Relaxed structures: amorphous Sb38Ge8Te54

A learned potential made each cell by melting and quenching, and DFT then relaxed it at 0 K.

A cell of the glass, with its volume free (8 Ge, 38 Sb and 54 Te atoms), relaxed in r2SCAN+rVV10:
100
Lattice="15.085 0 0 0 15.085 0 0 0 15.085" pbc="T T T"
Sb 8.257 14.962 0.082
Te 5.627 14.076 0.333
Te 10.024 11.008 0.758
Sb 12.484 2.833 0.962
Sb 0.671 2.244 1.093
Sb 9.517 2.872 1.246
Te 5.646 10.375 1.163
Te 2.192 5.329 1.369
Sb 3.938 8.031 1.424
Te 0.479 14.473 1.378
Ge 11.317 6.444 1.945
Sb 11.759 14.018 1.861
Te 5.692 3.173 1.988
Sb 4.266 0.755 2.157
Te 13.619 5.237 2.425
Te 9.072 14.392 2.766
Te 9.272 5.107 2.971
Te 11.347 8.796 3.14
Sb 4.33 11.93 3.146
Te 13.533 12.103 3.176
Sb 7.96 11.236 3.338
Te 12.365 1.227 3.494
Sb 1.903 10.313 3.639
Te 1.525 2.275 3.782
Sb 8.636 8.443 3.759
Te 5.105 7.091 3.879
Ge 3.422 4.639 4.081
Sb 14.954 14.847 4.152
Te 5.693 15.078 4.545
Te 2.029 12.803 5.174
Te 1.294 6.186 5.32
Te 5.777 10.746 5.374
Sb 3.119 8.379 5.536
Te 8.53 2.323 5.607
Sb 12.394 11.114 5.593
Te 12.692 3.979 5.696
Te 9.379 12.142 5.775
Ge 3.656 1.051 6.027
Sb 9.943 4.833 6.204
Sb 10.817 0.467 6.296
Te 4.581 3.568 6.488
Te 14.722 9.703 6.637
Sb 8.789 8.786 6.662
Te 11.344 7.607 6.805
Te 7.16 6.353 6.889
Te 0.16 1.638 6.993
Sb 6.965 12.952 7.034
Te 12.932 13.435 7.101
Sb 0.585 12.272 7.667
Sb 12.546 2.308 7.93
Sb 1.592 4.292 7.885
Te 3.228 11.034 8.446
Te 4.41 0.034 8.523
Sb 7.876 2.139 8.464
Ge 1.702 8.771 8.636
Te 9.357 14.815 8.682
Te 3.492 6.732 8.775
Te 14.158 5.323 8.932
Ge 12.924 8.355 8.938
Te 9.866 4.102 9.083
Te 5.953 9.209 9.131
Sb 1.442 15.024 9.289
Te 11.727 10.798 9.484
Sb 7.643 11.44 9.51
Sb 7.905 7.145 9.551
Sb 4.625 2.573 9.91
Te 1.806 2.541 10.566
Te 13.653 14.862 10.555
Sb 14.516 12.028 10.833
Te 11.548 7 10.967
Te 0.518 9.036 11.101
Ge 3.703 11.379 11.1
Te 5.897 12.86 11.213
Te 6.363 5.437 11.26
Ge 4.079 6.769 11.318
Te 8.054 0.939 11.594
Sb 14.231 6.2 11.62
Te 2.002 13.403 11.77
Sb 11.188 9.89 12.085
Sb 10.66 2.671 12.242
Te 10.644 12.813 12.22
Te 8.39 9.218 12.343
Te 2.282 5.253 12.386
Te 5.503 1.638 12.485
Sb 4.497 9.099 12.67
Te 13.254 3.933 13.261
Sb 14.201 14.915 13.383
Sb 13.647 11.998 13.671
Sb 1.788 8.726 13.753
Te 8.917 4.23 13.884
Sb 8.432 12.361 13.886
Te 11.457 0.596 14.173
Te 2.679 1.536 14.351
Sb 11.187 6.76 14.367
Te 5.666 6.88 14.615
Te 1.347 11.339 14.646
Sb 4.114 4.098 14.699
Te 13.516 8.348 14.888
Ge 14.764 5.858 15.064
Sb 8.856 8.495 15.066

A cell of the glass, with its volume free (8 Ge, 38 Sb and 54 Te atoms), relaxed in r2SCAN+rVV10:
100
Lattice="15.0971 0 0 0 15.0971 0 0 0 15.0971" pbc="T T T"
Ge 12.319 2.852 0.234
Sb 0.493 10.287 0.184
Sb 4.819 2.106 0.334
Te 4.564 11.023 0.305
Sb 6.415 5.793 0.527
Te 1.467 7.537 0.57
Te 6.396 14.272 0.595
Te 13.699 5.203 0.712
Ge 11.819 14.164 0.691
Te 2.978 4.336 0.788
Sb 8.976 7.15 0.76
Sb 8.439 1.696 0.899
Te 2.024 13.623 1.535
Sb 11.626 9.913 1.627
Sb 13.619 11.986 1.579
Sb 3.905 8.437 1.684
Te 13.729 1.08 1.904
Te 10.313 3.758 1.897
Te 7.475 9.183 2.132
Sb 8.382 12.239 2.118
Sb 0.213 4.06 2.701
Te 10.104 14.597 2.768
Te 6.158 2.46 2.891
Sb 5.076 14.748 3.031
Te 2.286 10.014 3.386
Te 13.19 8.176 3.525
Te 4.006 6.13 3.726
Sb 11.537 1.895 3.889
Sb 1.19 6.509 4.04
Te 10.503 11.191 3.968
Te 14.695 12.238 4.119
Te 6.709 12.931 4.425
Te 1.35 1.036 4.537
Te 7.914 5.698 4.482
Sb 9.317 8.363 4.492
Te 13.224 4.252 4.765
Sb 4.848 9.919 4.827
Sb 13.266 10.192 5.472
Sb 3.808 3.356 5.59
Te 12.946 0.096 5.873
Te 9.288 1.961 5.967
Sb 14.682 2.356 6.378
Sb 3.768 7.739 6.382
Te 7.664 9.794 6.402
Te 3.794 12.067 6.397
Te 1.54 4.896 6.501
Sb 6.381 6.455 6.662
Te 3.053 0.899 6.814
Te 0.474 8.959 6.887
Te 10.634 7.957 7.272
Te 10.246 13.037 7.297
Te 0.218 13.202 7.548
Ge 11.044 0.582 7.694
Sb 9.599 4.243 7.671
Te 5.597 3.997 7.769
Sb 13.033 6.667 7.817
Sb 6.757 14.543 7.792
Sb 1.751 11.005 8.364
Sb 5.896 11.824 8.387
Te 12.238 3.907 8.61
Sb 12.91 11.861 8.706
Sb 7.439 8.034 8.874
Te 4.7 8.577 9.136
Sb 2.421 3.725 9.526
Sb 8.97 14.178 9.626
Te 5.235 0.947 9.689
Te 0.163 2.028 10.037
Te 8.541 2.875 9.965
Te 1.087 6.157 10.097
Te 12.55 14.063 10.416
Sb 2.798 14.511 10.394
Te 13.063 7.699 10.467
Te 11.081 9.737 10.53
Te 8.351 11.557 10.603
Ge 4.592 12.5 10.686
Te 14.913 10.967 10.889
Ge 0.034 13.687 11.092
Te 6.899 5.909 11.271
Sb 10.924 2.575 11.532
Ge 9.609 6.571 11.522
Te 3.34 10.448 11.8
Te 3.819 3.327 11.937
Te 7.257 0.414 12.009
Te 14.569 2.846 12.583
Sb 14.979 5.639 12.617
Sb 12.402 11.312 12.617
Sb 6.633 12.696 12.554
Te 10.625 4.777 13.224
Ge 5.629 10.014 13.159
Te 3.341 14.76 13.188
Sb 5.432 7.211 13.27
Sb 2.767 5.524 13.371
Te 9.414 8.468 13.413
Te 9.934 0.555 13.48
Te 14.201 14.31 13.545
Sb 7.003 3.468 14.054
Te 13.387 8.987 14.053
Ge 2.404 12.203 14.184
Te 10.217 11.931 14.692
Sb 1.097 0.602 14.976

A cell of the glass, with its volume free (8 Ge, 38 Sb and 54 Te atoms), relaxed in r2SCAN+rVV10:
100
Lattice="15.1775 0 0 0 15.1775 0 0 0 15.1775" pbc="T T T"
Sb 12.104 7.782 0.376
Ge 11.064 13.727 0.43
Te 2.725 3.599 0.548
Te 7.944 9.732 0.871
Te 6.335 5.673 1.042
Ge 8.56 7.129 1.1
Sb 6.748 13.286 1.239
Te 2.609 12.234 1.268
Te 11.902 11.468 1.447
Sb 5.974 0.978 1.475
Te 13.576 4.8 1.555
Te 15.043 8.87 1.614
Sb 2.049 14.997 1.599
Sb 0.887 6.153 1.686
Sb 12.436 0.485 1.764
Sb 9.111 3.548 2.103
Te 3.611 8.724 2.073
Te 8.561 13.835 3.348
Sb 5.242 6.821 3.357
Te 10.741 1.688 3.623
Te 9.489 6.751 3.623
Sb 14.712 12.544 3.596
Te 0.108 1.627 3.797
Te 3.863 14.795 3.775
Sb 3.789 4.109 3.854
Sb 7.243 9.265 3.945
Te 7.081 2.937 4.004
Ge 14.379 9.861 3.983
Sb 9.548 11.223 4.174
Te 5.246 11.335 4.188
Te 1.347 5.542 4.436
Te 12.02 8.915 4.47
Te 12.389 13.239 5.052
Sb 2.517 1.665 5.228
Te 12.564 4.937 5.403
Sb 7.741 5.368 5.411
Sb 6.564 14.908 5.834
Te 0.534 8.647 5.899
Te 1.117 12.892 5.925
Sb 3.864 8.414 6.069
Sb 13.58 1.901 6.153
Te 4.693 4.235 6.619
Ge 12.81 7.397 6.594
Sb 6.221 12.197 6.725
Ge 14.223 14.345 6.728
Te 6.577 8.495 6.774
Te 8.954 11.537 6.918
Sb 10.174 4.511 7.015
Te 8.679 0.812 7.387
Sb 2.773 6.109 7.512
Te 10.093 7.288 7.629
Te 4.447 0.516 7.783
Te 0.514 2.361 7.993
Sb 10.728 14.177 8.079
Te 3.403 10.278 8.22
Sb 0.498 10.362 8.19
Te 12.29 10.397 8.343
Te 11.791 1.596 8.812
Te 7.7 4.298 9.148
Sb 3.146 13.628 9.25
Te 14.144 13.584 9.301
Sb 11.967 7.75 9.75
Sb 7.071 7.062 9.765
Te 0.494 7.95 9.801
Te 4.295 6.258 9.911
Sb 5.889 12.889 10.098
Sb 14.317 1.091 10.154
Sb 3.41 2.748 10.385
Te 11.784 4.74 10.6
Ge 11.216 11.091 10.608
Te 9.758 13.264 10.628
Sb 6.797 1.17 10.678
Sb 2.999 8.714 10.93
Te 2.244 0.303 11.248
Te 9.867 8.966 11.377
Te 5.997 10.395 11.431
Te 9.395 1.493 11.695
Te 1.426 4.247 11.725
Sb 9.107 4.333 11.659
Te 5.472 3.111 12.346
Te 2.158 11.471 12.343
Te 6.915 6.871 12.526
Te 5.9 14.336 12.495
Te 12.957 11.286 12.624
Ge 12.547 5.129 13.138
Sb 12.335 14.062 13.167
Te 13.729 7.468 13.254
Ge 3.397 5.026 13.417
Te 2.32 7.57 13.684
Sb 4.616 11.274 13.791
Te 14.967 14.48 14.225
Sb 14.27 3.378 14.373
Sb 10.603 10.126 14.436
Te 8.754 13.521 14.4
Te 10.285 5.76 14.533
Te 11.82 1.949 14.615
Sb 0.432 11.779 14.624
Sb 3.783 1.077 14.745
Sb 4.886 8.424 14.688
Te 8.073 2.081 15.106

A cell of the glass, with its volume free (8 Ge, 38 Sb and 54 Te atoms), relaxed in r2SCAN+rVV10:
100
Lattice="15.1326 0 0 0 15.1326 0 0 0 15.1326" pbc="T T T"
Sb 2.022 13.059 -0.001
Te 8.845 1.053 0.077
Te 3.992 2.033 0.711
Sb 6.115 14.373 0.823
Sb 12.062 5.241 1.034
Ge 5.85 4.02 1.059
Te 7.695 11.915 1.231
Sb 0.1 1.225 1.31
Te 12.598 2.142 1.309
Te 15.028 5.813 1.436
Te 14.407 13.636 1.581
Te 11.646 8.088 1.721
Te 0.042 9.704 2.114
Te 4.205 5.941 2.225
Sb 11.586 14.246 2.216
Te 3.085 11.028 2.381
Sb 8.839 8.5 2.643
Ge 4.634 13.218 2.806
Te 8.291 5.746 3.336
Te 2.66 14.9 3.332
Te 6.154 2.527 3.414
Sb 2.031 4.246 3.505
Te 11.56 11.67 3.563
Te 8.768 14.762 3.566
Sb 14.28 7.382 3.698
Ge 5.891 6.392 4.191
Te 6.052 9.013 4.247
Sb 1.569 12.48 4.336
Te 11.963 4.902 4.495
Sb 10.459 1.893 4.617
Te 14.838 2.426 4.912
Sb 13.879 13.651 5.096
Sb 4.011 2.945 5.189
Te 1.447 6.406 5.224
Te 5.75 12.821 5.248
Sb 9.806 12.827 5.489
Te 10.278 8.809 5.694
Sb 6.573 0.491 6.089
Sb 9.855 5.838 6.283
Sb 0.739 0.303 6.436
Te 5.086 5.266 6.415
Te 11.501 14.947 6.443
Te 14.234 9.316 6.635
Sb 7.667 9.556 6.637
Te 8.839 2.849 6.662
Te 3.348 9.666 6.674
Sb 3.237 12.488 6.733
Sb 13.924 4.656 7.02
Ge 13.796 11.868 7.18
Ge 4.82 1.089 8.142
Sb 2.563 2.672 8.107
Te 7.363 7.212 8.099
Te 8.262 14.626 8.156
Te 11.463 11.967 8.346
Te 12.612 2.501 8.373
Te 11.58 5.873 8.643
Sb 11.498 8.9 8.624
Sb 1.287 9.436 8.648
Sb 14.255 0.243 8.807
Te 0.616 12.205 8.955
Te 0.581 5.305 9.33
Sb 6.438 2.753 9.544
Sb 6.798 12.762 9.689
Te 4.33 14.158 9.687
Te 8.81 9.212 9.88
Sb 4.19 7.444 9.976
Te 3.973 4.156 10.12
Sb 1.325 1.247 10.315
Te 4.106 10.385 10.503
Sb 10.329 15.047 10.77
Te 9.922 2.653 11.037
Te 13.327 9.028 11.035
Sb 14.636 3.4 11.11
Te 8.088 5.482 11.126
Sb 12.461 11.712 11.646
Te 6.174 1.279 11.935
Te 9.665 11.223 11.949
Te 2.113 7.341 12.016
Sb 7.949 14.001 12.107
Sb 6.124 7.256 12.176
Ge 2.959 9.69 12.733
Ge 7.353 3.6 13.046
Te 12.148 14.855 13.006
Ge 10.011 6.583 13.11
Sb 2.932 2.166 13.177
Te 12.654 5.486 13.331
Te 0.848 11.13 13.361
Te 0.864 4.054 13.547
Te 4.977 5.031 13.45
Te 0.807 0.289 13.764
Sb 10.864 2.494 13.806
Te 4.642 13.296 13.79
Sb 12.353 8.576 14.018
Sb 6.771 10.484 14.105
Te 12.614 11.404 14.528
Sb 10.235 13.579 14.837
Sb 0.096 8.196 14.87
Te 4.365 9.195 14.89
Te 9.322 4.754 15.025
Te 7.919 8.032 15.077

A cell of the glass, with its volume free (8 Ge, 38 Sb and 54 Te atoms), relaxed in r2SCAN+rVV10:
100
Lattice="15.0473 0 0 0 15.0473 0 0 0 15.0473" pbc="T T T"
Sb 10.262 3.124 0.113
Sb 2.211 12.299 0.117
Sb 13.671 10.417 0.275
Ge 2.072 7.791 0.373
Sb 14.546 2.335 0.483
Sb 5.105 12.537 0.516
Sb 13.497 6.406 0.644
Sb 11.698 14.042 0.638
Sb 4.765 8.19 0.956
Te 8.723 9.892 0.989
Sb 8.851 7.058 1.16
Ge 2.568 0.693 1.539
Te 1.388 10.045 1.713
Te 9.043 0.984 1.792
Te 5.105 0.416 1.932
Te 12.782 3.948 2.086
Te 5.378 5.001 2.211
Te 1.721 2.999 2.269
Te 1.081 6.492 2.522
Te 1.439 13.667 2.565
Te 13.265 0.089 2.805
Te 12.221 7.98 2.784
Te 4.646 11.077 2.995
Sb 11.448 11.088 3.097
Sb 7.733 12.875 3.225
Sb 7.598 9.981 3.618
Te 9.11 4.465 3.868
Sb 10.84 0.958 3.991
Ge 3.312 5.392 3.994
Sb 6.889 2.677 4.192
Te 13.85 11.504 4.528
Sb 6.785 6.497 4.564
Sb 14.453 8.655 4.694
Te 10.152 13.273 4.746
Te 4.151 7.897 4.864
Sb 5.496 12.972 5.018
Sb 12.658 4.187 5.21
Te 10.031 9.883 5.227
Sb 10.79 6.484 5.499
Te 3.95 1.326 5.709
Te 15.011 5.535 5.853
Te 15.041 1.481 6.101
Ge 1.969 3.399 6.135
Te 8.015 0.78 6.187
Te 5.631 4.397 6.164
Sb 1.934 14.52 6.398
Te 6.353 10.936 6.722
Te 1.557 9.832 6.847
Te 12.762 8.378 7.084
Te 8.029 7.521 7.166
Sb 2.767 7.399 7.496
Sb 5.842 0.08 7.827
Te 11.199 4.789 7.776
Te 11.435 0.896 7.862
Te 14.297 12.746 7.875
Sb 8.293 3.33 8.444
Ge 13.665 6.118 8.399
Sb 11.496 13.148 8.372
Sb 4.195 11.327 8.671
Sb 13.669 2.527 8.759
Te 2.198 3.979 8.816
Sb 6.791 5.766 9.037
Ge 15.036 9.824 9.195
Te 2.512 14.865 9.242
Te 4.755 8.586 9.313
Ge 10.235 7.35 9.365
Te 8.005 13.664 9.425
Te 10.301 10.059 9.466
Te 5.896 2.282 9.611
Te 0.902 7.374 10.007
Sb 1.047 2.045 10.404
Sb 0.209 13.51 10.438
Sb 9.762 1.905 10.579
Sb 6.287 11.857 10.72
Te 12.381 6.907 11.03
Te 1.643 11.164 10.995
Te 11.984 13.385 11.145
Te 12.109 3.366 11.158
Sb 12.632 9.725 11.197
Te 8.469 6.526 11.253
Ge 3.069 8.134 11.542
Te 4.061 5.633 11.883
Sb 9.542 12.008 11.93
Te 4.706 13.613 12.281
Te 6.991 8.706 12.51
Sb 7.074 0.208 12.646
Te 8.43 3.246 12.869
Sb 3.818 2.357 13.01
Te 0.054 4.334 13.433
Te 14.793 8.627 13.489
Te 10.981 10.062 13.548
Te 11.959 1.204 13.821
Te 4.653 10.152 13.92
Te 1.997 0.453 14.027
Te 13.994 13.049 14.233
Te 8.637 13.46 14.23
Sb 2.757 4.752 14.291
Te 10.839 6.418 14.28
Sb 6.5 6.545 14.383
Sb 6.138 1.979 14.768
